Relaxed structures from a DFT study of Ga on Al's site in Al7BN8 (Cm)

They can include metastable forms and reference structures, such as a clean host or a free molecule. Learned potentials proposed many of the starting structures, and made any amorphous part.

A periodic cell (Al41B6GaN48, charge -1, atomic moments summing to 0.4 μB), relaxed in r2SCAN:
96
Lattice="9.7657 0 0.0055 4.8829 -9.1373 0.0027 -0.0177 0 -10.5579" pbc="T T T"
Al 9.764 -6.101 -10.55
Al 4.88 -3.052 -10.553
Ga 5.012 -0.01 -10.554
Al 4.998 -6.099 -10.536
N 12.89 -6.122 -10.525
Al 9.882 -3.053 -10.531
N 8.009 -3.032 -10.528
N 3.082 -0.007 -10.529
Al 9.723 -0.008 -10.522
Al 12.298 -7.657 -9.602
N 5.492 -7.631 -9.64
Al 7.361 -7.649 -9.635
N 10.4 -7.57 -9.618
Al 2.485 -4.622 -9.646
N 5.487 -4.554 -9.637
N 10.369 -4.598 -9.635
Al 7.37 -4.532 -9.643
N 5.519 -1.584 -9.619
Al 2.482 -1.506 -9.637
Al 7.416 -1.497 -9.605
N 10.378 -1.52 -9.636
Al 4.896 -7.649 -7.872
Al 4.939 -4.603 -7.857
Al 9.822 -4.549 -7.854
Al 4.974 -1.53 -7.85
Al 9.779 -1.503 -7.869
N 7.931 -7.756 -7.796
Al 9.855 -7.623 -7.848
N 3.024 -4.66 -7.803
N 7.909 -4.494 -7.8
N 3.05 -1.398 -7.798
N 12.766 -7.364 -7.732
N 7.883 -1.79 -7.736
Al 7.429 -0.008 -7.091
N 5.528 -6.125 -7.003
Al 7.369 -6.123 -6.98
N 10.567 -6.067 -7.003
B 12.211 -6.057 -6.982
N 5.685 -3.085 -7.003
B 7.327 -3.098 -6.983
Al 2.485 -3.03 -6.984
N 10.41 -3.027 -6.999
N 0.845 -0.007 -7.007
B 2.464 -0.008 -7.002
N 5.564 -0.007 -7.009
N 12.741 -6.069 -5.376
N 7.859 -3.085 -5.38
N 2.999 -0.008 -5.396
Al 4.874 -6.104 -5.284
Al 9.885 -6.087 -5.257
Al 5.002 -3.066 -5.258
N 3.125 -3.049 -5.251
Al 9.757 -3.049 -5.281
Al 0.127 -0.008 -5.268
Al 4.9 -0.008 -5.296
N 8.018 -0.008 -5.304
N 8.009 -6.104 -5.247
Al 12.263 -7.651 -4.404
N 5.5 -7.6 -4.358
Al 7.38 -7.598 -4.365
N 10.379 -7.639 -4.373
N 5.49 -4.609 -4.35
Al 7.372 -4.618 -4.352
Al 2.489 -4.536 -4.355
Al 2.495 -1.556 -4.369
N 10.382 -1.552 -4.355
N 5.496 -1.513 -4.373
Al 7.38 -1.502 -4.407
N 10.373 -4.544 -4.348
N 12.809 -7.736 -2.565
Al 4.955 -7.637 -2.582
Al 9.841 -7.608 -2.595
Al 4.957 -4.567 -2.574
Al 9.841 -4.586 -2.571
Al 4.957 -1.545 -2.595
Al 9.838 -1.514 -2.578
N 7.926 -1.42 -2.568
N 7.925 -7.5 -2.518
N 7.924 -4.705 -2.507
N 3.04 -4.449 -2.511
N 3.04 -1.655 -2.523
N 5.719 -0.006 -1.807
B 7.352 -0.009 -1.775
N 5.71 -6.1 -1.736
B 7.345 -6.095 -1.709
N 10.43 -6.104 -1.716
Al 12.273 -6.116 -1.696
B 2.461 -3.06 -1.712
N 10.592 -3.051 -1.733
N 5.546 -3.05 -1.719
Al 7.389 -3.039 -1.698
N 0.654 -0.007 -1.707
Al 2.493 -0.009 -1.7
N 7.855 -0.009 -0.248
N 7.879 -6.098 -0.119
N 2.996 -3.058 -0.121

A periodic cell (Al41B6GaN48, charge +1, atomic moments summing to 0.7 μB), relaxed in r2SCAN:
96
Lattice="9.7657 0 0.0055 4.8829 -9.1373 0.0027 -0.0177 0 -10.5579" pbc="T T T"
Al 9.754 -6.089 -10.551
Al 4.871 -3.049 -10.553
Al 4.999 -6.079 -10.522
N 12.894 -6.09 -10.527
Al 9.881 -3.059 -10.52
N 8.011 -3.048 -10.53
Al 0.068 0 -10.526
N 3.011 -0.001 -10.502
Ga 4.936 0 -10.469
N 5.479 -7.623 -9.62
Al 7.352 -7.618 -9.616
N 10.398 -7.558 -9.605
Al 12.274 -7.576 -9.638
Al 2.488 -4.604 -9.636
N 10.375 -4.599 -9.628
N 5.493 -4.538 -9.631
Al 7.372 -4.535 -9.633
N 5.515 -1.579 -9.608
Al 7.391 -1.562 -9.641
Al 2.469 -1.521 -9.618
N 10.362 -1.515 -9.617
Al 4.956 -4.582 -7.853
N 7.924 -7.738 -7.789
Al 4.952 -7.6 -7.839
Al 9.84 -7.62 -7.831
N 12.806 -7.497 -7.794
N 3.039 -4.704 -7.795
Al 9.839 -4.556 -7.85
N 7.922 -4.436 -7.792
N 7.922 -1.642 -7.797
Al 4.958 -1.518 -7.833
Al 9.834 -1.538 -7.837
N 3.042 -1.402 -7.791
N 5.545 -6.089 -6.985
Al 7.384 -6.084 -6.977
N 10.594 -6.086 -7.006
B 12.217 -6.091 -6.993
Al 2.501 -3.056 -6.979
N 5.711 -3.051 -7.009
B 7.334 -3.048 -6.996
N 10.427 -3.048 -6.982
N 0.825 0.001 -7.014
B 2.453 -0.001 -7.001
N 5.539 0 -6.98
Al 7.379 -0.001 -6.979
N 12.745 -6.1 -5.379
N 7.862 -3.04 -5.381
N 2.981 -0.002 -5.39
Al 4.875 -6.085 -5.277
N 8.027 -6.085 -5.254
Al 9.905 -6.081 -5.257
N 3.144 -3.054 -5.256
Al 5.022 -3.057 -5.26
Al 9.757 -3.053 -5.274
Al 0.126 0 -5.263
Al 4.881 -0.001 -5.263
N 8.018 0 -5.251
Al 12.265 -7.658 -4.36
N 5.492 -7.587 -4.365
Al 7.367 -7.575 -4.392
Al 7.381 -4.6 -4.361
Al 2.499 -4.541 -4.363
Al 2.483 -1.565 -4.395
N 5.504 -1.508 -4.351
Al 7.383 -1.481 -4.362
N 10.374 -1.55 -4.363
N 10.387 -7.63 -4.349
N 5.501 -4.598 -4.349
N 10.385 -4.539 -4.346
Al 5.041 -7.605 -2.582
Al 9.748 -7.525 -2.622
Al 4.96 -4.56 -2.577
Al 9.842 -4.578 -2.574
Al 4.862 -1.612 -2.625
Al 9.924 -1.532 -2.579
N 12.854 -7.793 -2.485
N 7.859 -7.45 -2.53
N 7.925 -4.674 -2.513
N 3.045 -4.468 -2.517
N 2.972 -1.69 -2.532
N 7.971 -1.347 -2.487
N 5.213 0 -1.787
N 5.707 -6.073 -1.717
B 7.33 -6.071 -1.71
N 10.432 -6.097 -1.715
Al 12.272 -6.106 -1.684
B 2.446 -3.067 -1.714
N 10.589 -3.064 -1.715
N 5.549 -3.039 -1.718
Al 7.389 -3.033 -1.687
N 0.68 0.001 -1.713
Al 2.531 -0.001 -1.711
B 7.857 0 -1.713
N 7.923 0 -0.169
N 7.872 -6.089 -0.116
N 2.989 -3.05 -0.118

A periodic cell (Al104B15GaN120), relaxed in r2SCAN:
240
Lattice="9.7746 -9.1373 5.2844 -9.7746 -9.1373 -5.2844 4.8652 -9.1373 -10.5552" pbc="T T T"
Al 0.056 -22.855 -13.138
Al 0.059 -19.788 -13.137
N -1.858 -19.671 -13.079
Al 0.069 -16.767 -13.133
Al -4.839 -16.74 -13.132
Al 0.059 -13.696 -13.137
N -1.843 -16.883 -13.024
N 0.809 -21.322 -12.294
B -2.441 -18.27 -12.269
N 0.651 -18.279 -12.27
N -4.24 -15.229 -12.274
Al -2.4 -15.225 -12.252
N 0.81 -15.229 -12.293
N 2.968 -21.32 -10.677
N -1.915 -18.278 -10.671
N 2.968 -15.229 -10.677
N -1.916 -12.183 -10.68
Al -0.015 -18.276 -10.556
Al -4.899 -15.227 -10.557
Al -0.016 -12.184 -10.557
Al 4.854 -9.144 -10.558
N 3.113 -24.36 -10.538
Al 0.118 -21.32 -10.536
N 3.127 -18.274 -10.533
N -1.758 -15.224 -10.529
Al 0.119 -15.229 -10.534
N 3.125 -12.183 -10.535
N 5.423 -25.913 -9.634
Al 2.479 -22.874 -9.645
N 5.484 -22.818 -9.635
N 0.605 -19.772 -9.636
Al 2.486 -19.764 -9.644
N 5.486 -19.823 -9.633
N 0.604 -16.778 -9.637
Al 2.486 -16.785 -9.644
N -4.279 -16.725 -9.639
Al -2.397 -16.718 -9.644
N 5.486 -16.726 -9.633
N -4.279 -13.73 -9.639
Al -2.398 -13.736 -9.641
N 0.605 -13.68 -9.636
Al 2.486 -13.674 -9.644
N 5.486 -13.733 -9.633
N 0.6 -10.687 -9.637
Al 2.48 -10.694 -9.645
N 5.487 -10.635 -9.636
Al 4.948 -22.856 -7.856
Al 0.067 -19.809 -7.858
Al 4.95 -19.786 -7.855
Al 9.831 -19.81 -7.854
Al 4.95 -16.764 -7.855
Al 0.067 -16.74 -7.858
Al 9.83 -16.741 -7.855
Al -4.816 -13.693 -7.86
Al 0.068 -13.718 -7.858
Al 4.95 -13.694 -7.855
Al -4.817 -10.67 -7.861
Al 4.951 -10.67 -7.856
Al 0.066 -10.65 -7.858
N 3.03 -22.969 -7.8
N 7.915 -22.72 -7.796
N 7.914 -19.923 -7.797
N 3.032 -19.673 -7.799
N 3.033 -16.877 -7.799
N -1.85 -16.626 -7.8
N 7.913 -16.628 -7.796
N -1.849 -13.829 -7.798
N 7.913 -13.831 -7.796
N 3.033 -13.581 -7.799
N -6.734 -10.788 -7.81
N 3.032 -10.784 -7.801
N -1.85 -10.536 -7.802
N 3.024 -7.49 -7.793
N 0.654 -21.321 -6.993
Al 2.494 -21.321 -6.981
N 5.699 -21.322 -7.013
B 7.329 -21.32 -6.993
N 10.418 -21.321 -6.989
N 0.818 -18.275 -7.015
B 2.448 -18.275 -6.997
N 5.537 -18.275 -6.991
Al 7.378 -18.275 -6.976
N 10.579 -18.275 -7.013
N -4.064 -15.228 -7.018
B -2.434 -15.228 -6.998
N 0.655 -15.229 -6.993
Al 2.496 -15.229 -6.981
N 5.701 -15.229 -7.013
B 7.331 -15.229 -6.993
N 10.416 -15.23 -6.991
B -7.317 -12.184 -7.003
N -4.228 -12.181 -6.996
Al -2.387 -12.182 -6.982
N 0.819 -12.183 -7.016
B 2.449 -12.182 -6.998
N 5.537 -12.182 -6.992
Al 7.379 -12.182 -6.979
N -4.06 -9.137 -7.018
B -2.432 -9.136 -7.002
N 0.652 -9.139 -6.992
Al 2.491 -9.139 -6.979
N 5.7 -9.136 -7.011
N 2.977 -18.274 -5.399
N 12.733 -18.279 -5.396
N -1.907 -15.228 -5.4
N 7.86 -15.229 -5.396
N -6.79 -12.189 -5.405
N 2.977 -12.181 -5.401
N -1.909 -9.138 -5.401
N 2.976 -6.09 -5.398
N 3.133 -21.321 -5.257
Al 5.01 -21.319 -5.254
Al 0.128 -18.274 -5.257
Al 4.877 -18.273 -5.275
N 8.018 -18.275 -5.252
Al 9.895 -18.274 -5.252
Al -0.007 -15.229 -5.277
N 3.135 -15.228 -5.256
Al 5.012 -15.228 -5.254
Al 9.76 -15.23 -5.273
Al -4.889 -12.182 -5.28
N -1.746 -12.184 -5.258
Al 0.131 -12.183 -5.258
Al 4.877 -12.182 -5.276
N 8.015 -12.182 -5.252
N -6.615 -9.178 -5.285
Al -4.744 -9.144 -5.26
Al -0.008 -9.138 -5.277
N 3.134 -9.136 -5.255
Al 5.011 -9.137 -5.252
Al 0.127 -6.091 -5.256
N 0.613 -19.823 -4.359
Al 2.494 -19.831 -4.368
N 5.495 -19.771 -4.355
Al 7.376 -19.764 -4.363
Al -2.39 -16.784 -4.368
N 5.497 -16.777 -4.356
Al 7.379 -16.784 -4.361
N 0.613 -16.726 -4.358
Al 2.495 -16.718 -4.366
N 10.382 -16.726 -4.353
Al 12.264 -16.719 -4.36
N -4.27 -13.68 -4.361
Al -2.389 -13.672 -4.368
N 0.614 -13.732 -4.359
Al 2.495 -13.736 -4.369
N 5.496 -13.679 -4.356
Al 7.377 -13.674 -4.363
N 10.374 -13.731 -4.352
N -4.262 -10.69 -4.358
Al -2.384 -10.696 -4.365
N 5.495 -10.686 -4.355
Al 7.377 -10.694 -4.358
Al -7.271 -10.639 -4.368
N 0.614 -10.634 -4.358
Al 2.495 -10.627 -4.364
Ga -7.277 -7.643 -4.363
N -4.27 -7.59 -4.361
Al -2.387 -7.581 -4.367
N 0.612 -7.64 -4.357
Al 2.493 -7.646 -4.365
N 0.612 -4.543 -4.357
Al 2.494 -4.535 -4.364
Al 0.075 -16.763 -2.579
Al 9.846 -16.764 -2.575
Al 4.961 -16.74 -2.577
Al 0.076 -13.694 -2.581
Al 4.959 -13.716 -2.578
Al 9.839 -13.693 -2.574
Al 0.079 -10.673 -2.579
Al 4.959 -10.648 -2.576
Al 0.076 -7.603 -2.579
Al 4.958 -7.624 -2.576
Al 0.076 -4.58 -2.578
N -1.844 -16.877 -2.523
N 7.93 -16.877 -2.517
N 3.043 -16.624 -2.522
N 3.042 -13.826 -2.528
N -1.842 -13.581 -2.524
N 7.923 -13.58 -2.517
N -1.837 -10.787 -2.521
N 7.924 -10.785 -2.515
N 3.041 -10.534 -2.52
N 3.041 -7.738 -2.52
N -1.842 -7.49 -2.521
N -1.84 -4.694 -2.522
N 3.041 -4.445 -2.52
N 0.662 -18.275 -1.714
Al 2.503 -18.276 -1.714
Al -2.385 -15.228 -1.708
N 0.824 -15.229 -1.736
B 2.458 -15.223 -1.726
N 5.551 -15.228 -1.715
Al 7.391 -15.229 -1.702
N 10.589 -15.226 -1.729
B 12.218 -15.228 -1.711
B -2.426 -12.184 -1.72
N 0.665 -12.184 -1.715
Al 2.506 -12.182 -1.702
N 5.71 -12.182 -1.733
B 7.34 -12.183 -1.714
Al -2.375 -9.14 -1.703
N 0.827 -9.137 -1.736
B 2.457 -9.136 -1.718
N 5.546 -9.136 -1.713
Al 7.387 -9.137 -1.699
B -2.425 -6.091 -1.719
N 0.663 -6.092 -1.714
Al 2.504 -6.091 -1.701
Al -2.38 -3.046 -1.705
N 0.827 -3.045 -1.737
N 2.999 -15.185 -0.152
N 7.868 -12.183 -0.116
N 2.985 -9.135 -0.12
Al 0.12 -15.222 0.017
Al 4.892 -15.228 0.001
N 8.024 -15.228 0.027
Al 0.002 -12.181 0.001
N 3.143 -12.177 0.025
Al 5.02 -12.183 0.025
Al 9.767 -12.183 0.007
Al 0.138 -9.137 0.022
Al 4.885 -9.137 0.003
N 8.026 -9.137 0.027
Al 0.002 -6.092 0.002
N 3.143 -6.093 0.024
Al 5.02 -6.091 0.025
Al 0.137 -3.048 0.021
Al 2.5 -13.665 0.912
N 5.506 -13.732 0.925
Al 7.386 -13.737 0.918
Al 2.502 -10.689 0.913
N 5.504 -10.634 0.923
Al 7.385 -10.627 0.916
Al 2.502 -7.582 0.914
N 5.504 -7.641 0.922
Al 2.502 -4.604 0.914
Al 9.85 -10.649 2.703
N 7.932 -10.536 2.761
B 7.344 -9.138 3.562

A periodic cell (Al104B15GaN120, charge +2), relaxed in r2SCAN:
240
Lattice="9.7746 -9.1373 5.2844 -9.7746 -9.1373 -5.2844 4.8652 -9.1373 -10.5552" pbc="T T T"
N -1.551 -16.065 -13.571
Al 0.072 -19.763 -13.131
Al -4.82 -16.739 -13.119
Al 0.094 -13.627 -13.11
N -1.891 -19.683 -13.03
N 0.801 -21.303 -12.295
N 0.602 -18.2 -12.314
N -4.204 -15.223 -12.292
N 0.89 -15.152 -12.278
Al -2.381 -15.004 -12.278
B -2.585 -18.711 -12.056
N 2.968 -21.318 -10.685
N -1.941 -18.337 -10.717
N 2.994 -15.213 -10.664
N 3.146 -24.355 -10.555
Al -0.011 -18.269 -10.584
N 3.116 -18.271 -10.55
Al -4.889 -15.218 -10.569
N -1.746 -15.234 -10.578
N -1.913 -12.135 -10.642
Al 0.116 -21.325 -10.536
Al 0.141 -15.209 -10.55
Al -0.014 -12.151 -10.549
N 3.139 -12.162 -10.53
Al 2.483 -22.872 -9.654
N 0.594 -19.763 -9.659
Al 2.482 -19.76 -9.658
N 0.591 -16.774 -9.662
Al 2.486 -16.777 -9.662
N -4.278 -16.726 -9.659
Al -2.409 -16.713 -9.678
N -4.265 -13.726 -9.655
Al -2.382 -13.721 -9.651
Al 2.49 -13.656 -9.655
Al 2.467 -10.683 -9.652
N 5.401 -25.93 -9.643
N 5.517 -22.82 -9.638
N 5.496 -19.823 -9.642
N 5.494 -16.729 -9.644
N 0.605 -13.662 -9.644
N 5.499 -13.725 -9.638
N 0.601 -10.661 -9.63
N 5.498 -10.628 -9.641
Al 4.941 -22.836 -7.855
Al 0.076 -19.806 -7.87
Al 4.952 -19.768 -7.861
Al 9.839 -19.775 -7.852
Al 4.948 -16.757 -7.87
Al 0.064 -16.737 -7.88
Al 9.831 -16.724 -7.861
Al -4.805 -13.688 -7.874
Al 0.068 -13.709 -7.869
Al 4.945 -13.701 -7.867
Al -4.807 -10.666 -7.871
Al 4.919 -10.71 -7.881
Al 0.062 -10.635 -7.86
N 3.041 -22.967 -7.811
N 7.922 -19.853 -7.796
N 3.031 -19.665 -7.819
N 3.029 -16.875 -7.821
N -1.853 -16.631 -7.837
N 7.917 -16.604 -7.802
N -1.847 -13.829 -7.813
N 7.926 -13.841 -7.811
N 3.03 -13.568 -7.811
N -6.724 -10.774 -7.826
N 3.028 -10.779 -7.809
N -1.851 -10.517 -7.798
N 3.054 -7.493 -7.798
N 7.938 -22.499 -7.687
N 0.664 -21.317 -7.011
Al 2.503 -21.314 -6.994
N 5.7 -21.291 -7.012
N 10.448 -21.262 -6.966
B 7.354 -21.234 -6.962
N 0.819 -18.269 -7.036
B 2.45 -18.276 -7.028
N 5.537 -18.256 -6.995
Al 7.377 -18.236 -6.977
N 10.587 -18.248 -7.014
N -4.062 -15.226 -7.034
B -2.437 -15.222 -7.02
N 0.653 -15.227 -7.014
Al 2.492 -15.226 -7.021
N 5.701 -15.225 -7.022
B 7.334 -15.237 -7.007
N 10.42 -15.216 -6.99
Al 7.371 -12.264 -6.963
B -7.308 -12.182 -7.014
N -4.224 -12.176 -7.005
Al -2.385 -12.174 -6.995
N 0.817 -12.174 -7.024
B 2.442 -12.177 -7.016
N 5.537 -12.191 -6.992
N 5.736 -9.195 -6.99
N -4.065 -9.128 -7.031
B -2.42 -9.133 -7.006
N 0.659 -9.126 -7.002
Al 2.49 -9.135 -6.988
N 2.984 -18.282 -5.427
N 12.727 -18.269 -5.404
N -1.909 -15.229 -5.42
N 7.855 -15.226 -5.401
N -6.778 -12.192 -5.408
N 2.98 -12.168 -5.416
N -1.874 -9.156 -5.417
N 2.988 -6.089 -5.408
N 3.144 -21.318 -5.27
Al 5.021 -21.304 -5.26
Al 0.123 -18.275 -5.282
Al 4.884 -18.266 -5.282
Al 9.894 -18.255 -5.254
Al -0.017 -15.228 -5.303
N 3.131 -15.225 -5.292
Al 5.011 -15.227 -5.27
Al 9.756 -15.225 -5.277
Al -4.879 -12.187 -5.29
N -1.755 -12.183 -5.266
Al 0.115 -12.174 -5.273
Al 4.875 -12.188 -5.274
N -6.58 -9.2 -5.305
Al -4.685 -9.133 -5.264
Al 0.014 -9.145 -5.285
N 3.124 -9.141 -5.259
Al 0.157 -6.078 -5.265
N 8.016 -18.25 -5.25
N 8.008 -12.201 -5.245
Al 4.981 -9.145 -5.22
Al 2.485 -16.737 -4.461
Al 2.478 -13.719 -4.454
N 0.624 -19.811 -4.371
Al 2.503 -19.832 -4.387
N 5.496 -19.755 -4.359
Al -2.396 -16.777 -4.383
Al 7.373 -16.771 -4.36
N 0.613 -16.725 -4.38
N 10.389 -16.71 -4.352
Al 12.268 -16.709 -4.366
N -4.269 -13.681 -4.37
Al -2.395 -13.675 -4.388
N 0.607 -13.729 -4.379
Al 7.372 -13.693 -4.353
N 10.379 -13.73 -4.356
Al -7.272 -10.668 -4.385
N -4.277 -10.691 -4.353
Al -2.383 -10.693 -4.372
N 0.614 -10.641 -4.356
Al 2.488 -10.631 -4.363
Ga -7.377 -7.789 -4.417
N -4.105 -7.628 -4.396
Al -2.268 -7.592 -4.383
N 0.613 -7.637 -4.362
Al 2.495 -7.641 -4.371
N 0.632 -4.529 -4.365
Al 2.509 -4.528 -4.375
Al 7.377 -19.734 -4.349
N 5.485 -16.762 -4.347
N 5.485 -13.686 -4.348
N 5.495 -10.694 -4.349
Al 7.37 -10.746 -4.313
Al -4.629 -7.488 -2.656
Al 0.049 -16.792 -2.614
Al 9.841 -16.751 -2.576
Al 4.972 -16.719 -2.568
N 3.009 -16.576 -2.568
N 3.005 -13.892 -2.566
Al -4.797 -13.711 -2.593
Al 0.043 -13.661 -2.612
Al 4.964 -13.729 -2.569
Al 9.844 -13.695 -2.576
Al 0.071 -10.662 -2.579
Al 4.954 -10.655 -2.566
Al 0.099 -7.596 -2.573
Al 4.964 -7.623 -2.585
Al 0.114 -4.57 -2.581
N -1.843 -16.863 -2.536
N 7.916 -16.859 -2.513
N -1.852 -13.574 -2.537
N 7.916 -13.585 -2.514
N -1.853 -10.773 -2.523
N 7.93 -10.79 -2.51
N 3.042 -10.563 -2.521
N 3.049 -7.747 -2.533
N -1.813 -7.47 -2.513
N -1.787 -4.662 -2.504
N 3.053 -4.436 -2.529
B 2.332 -15.232 -2.221
N 0.872 -15.23 -1.799
N 0.668 -18.268 -1.719
Al 2.499 -18.287 -1.739
Al -2.387 -15.221 -1.717
Al 7.378 -15.221 -1.679
N 10.608 -15.225 -1.739
B 12.231 -15.223 -1.716
B -2.431 -12.169 -1.723
N 0.655 -12.188 -1.72
Al 2.487 -12.2 -1.695
N 5.703 -12.191 -1.731
B 7.349 -12.189 -1.706
Al -2.386 -9.112 -1.719
N 0.835 -9.14 -1.741
B 2.46 -9.14 -1.717
N 5.549 -9.137 -1.725
Al 7.388 -9.132 -1.71
N 0.687 -6.084 -1.716
Al 2.522 -6.092 -1.712
B -2.374 -6.038 -1.701
Al -2.357 -3.017 -1.702
N 0.847 -3.031 -1.741
N 5.503 -15.218 -1.645
N 7.891 -12.165 -0.126
N 2.994 -9.14 -0.134
Al 0.147 -15.209 0.003
N 8.059 -15.203 0.025
Al 0.003 -12.178 0.001
N 3.156 -12.216 0.023
Al 5.047 -12.178 0.038
Al 9.787 -12.172 -0.008
Al 0.135 -9.136 0.014
Al 4.892 -9.129 -0.005
N 8.026 -9.126 0.014
Al 0.021 -6.088 -0.001
N 3.15 -6.098 0.013
Al 5.023 -6.091 0.012
Al 0.144 -3.05 0.011
Al 5.037 -15.219 0.144
N 3.275 -15.258 0.815
Al 7.456 -13.707 0.939
Al 2.517 -10.677 0.91
N 5.509 -10.619 0.92
Al 7.391 -10.616 0.908
Al 2.508 -7.585 0.905
N 5.504 -7.633 0.916
Al 2.512 -4.614 0.901
N 5.596 -13.672 0.97
Al 2.513 -13.569 1.095
Al 9.859 -10.649 2.687
N 7.946 -10.512 2.752
B 7.339 -9.127 3.554
Al 9.732 -9.168 5.258
